Relaxed structures: RhNiSi4

In RhNiSi4, a fraction x of the Si atoms was replaced by Ge. Every composition used one cell of 12 atoms with 8 of these sites, and the atoms and the lattice relaxed.

RhNiSi4 (C2/m), relaxed in r2SCAN (VASP):
{"group": "C2/m", "cell": {"a": 6.737, "b": 3.889, "c": 6.789, "beta": 109.41}, "sites": [["Ni", "2a", 0, 0, 0], ["Rh", "2d", 0, 0.5, 0.5], ["Si", "4i", 0.1211, 0, 0.3639], ["Si", "4i", 0.1267, 0.5, 0.8805]]}

RhNiSi4 (C2/m), relaxed in PBEsol (GPAW):
{"group": "C2/m", "cell": {"a": 6.741, "b": 3.895, "c": 6.804, "beta": 109.3}, "sites": [["Ni", "2a", 0, 0, 0], ["Rh", "2d", 0, 0.5, 0.5], ["Si", "4i", 0.121, 0, 0.3637], ["Si", "4i", 0.1267, 0.5, 0.8804]]}

RhNiSi3Ge (Pm), relaxed in PBEsol (GPAW):
{"group": "Pm", "cell": {"a": 6.809, "b": 3.945, "c": 6.878, "beta": 109.02}, "sites": [["Ge", "1a", 0.3747, 0, 0.1239], ["Ge", "1a", 0.8793, 0, 0.6334], ["Ni", "1a", 0.9963, 0, 0.0003], ["Ni", "1b", 0.5053, 0.5, 0.0005], ["Rh", "1a", 0.4949, 0, 0.5143], ["Rh", "1b", 0.0025, 0.5, 0.4837], ["Si", "1a", 0.121, 0, 0.36], ["Si", "1a", 0.6286, 0, 0.8853], ["Si", "1b", 0.1261, 0.5, 0.8747], ["Si", "1b", 0.3774, 0.5, 0.6412], ["Si", "1b", 0.6216, 0.5, 0.3696], ["Si", "1b", 0.8722, 0.5, 0.1131]]}

RhNiSi2Ge2 (Cm), relaxed in r2SCAN (VASP):
{"group": "Cm", "cell": {"a": 6.891, "b": 3.99, "c": 6.95, "beta": 109.11}, "sites": [["Ge", "2a", 0.3725, 0, 0.1175], ["Ge", "2a", 0.3799, 0.5, 0.6385], ["Ni", "2a", 0.0002, 0, 0.0011], ["Rh", "2a", 0.4995, 0, 0.498], ["Si", "2a", 0.1221, 0, 0.3667], ["Si", "2a", 0.1259, 0.5, 0.878]]}

RhNiSi2Ge2 (Cm), relaxed in PBEsol (GPAW):
{"group": "Cm", "cell": {"a": 6.893, "b": 3.991, "c": 6.945, "beta": 109.09}, "sites": [["Ge", "2a", 0.3724, 0, 0.1173], ["Ge", "2a", 0.3794, 0.5, 0.6378], ["Ni", "2a", 0.0002, 0, 0.0011], ["Rh", "2a", 0.4995, 0, 0.4982], ["Si", "2a", 0.1223, 0, 0.3668], ["Si", "2a", 0.1262, 0.5, 0.8788]]}

RhNiSiGe3 (Cm), relaxed in r2SCAN (VASP):
{"group": "Cm", "cell": {"a": 6.957, "b": 4.035, "c": 7.049, "beta": 109.06}, "sites": [["Ge", "2a", 0.1192, 0, 0.3585], ["Ge", "2a", 0.1282, 0.5, 0.8864], ["Ge", "2a", 0.3794, 0.5, 0.6362], ["Ni", "2a", 0.001, 0, 0.0037], ["Rh", "2a", 0.4978, 0, 0.4925], ["Si", "2a", 0.3744, 0, 0.1227]]}

RhNiSiGe3 (Cm), relaxed in PBEsol (GPAW):
{"group": "Cm", "cell": {"a": 6.954, "b": 4.036, "c": 7.035, "beta": 109.14}, "sites": [["Ge", "2a", 0.1194, 0, 0.3598], ["Ge", "2a", 0.1282, 0.5, 0.8864], ["Ge", "2a", 0.3792, 0.5, 0.6354], ["Ni", "2a", 0.0012, 0, 0.0037], ["Rh", "2a", 0.4979, 0, 0.4932], ["Si", "2a", 0.3741, 0, 0.1214]]}

RhNiGe4 (C2/m), relaxed in r2SCAN (VASP):
{"group": "C2/m", "cell": {"a": 7.058, "b": 4.091, "c": 7.105, "beta": 109.42}, "sites": [["Ge", "4i", 0.121, 0, 0.3654], ["Ge", "4i", 0.1266, 0.5, 0.8813], ["Ni", "2a", 0, 0, 0], ["Rh", "2d", 0, 0.5, 0.5]]}

RhNiGe4 (C2/m), relaxed in PBEsol (GPAW):
{"group": "C2/m", "cell": {"a": 7.046, "b": 4.087, "c": 7.088, "beta": 109.43}, "sites": [["Ge", "4i", 0.121, 0, 0.3657], ["Ge", "4i", 0.1268, 0.5, 0.8818], ["Ni", "2a", 0, 0, 0], ["Rh", "2d", 0, 0.5, 0.5]]}
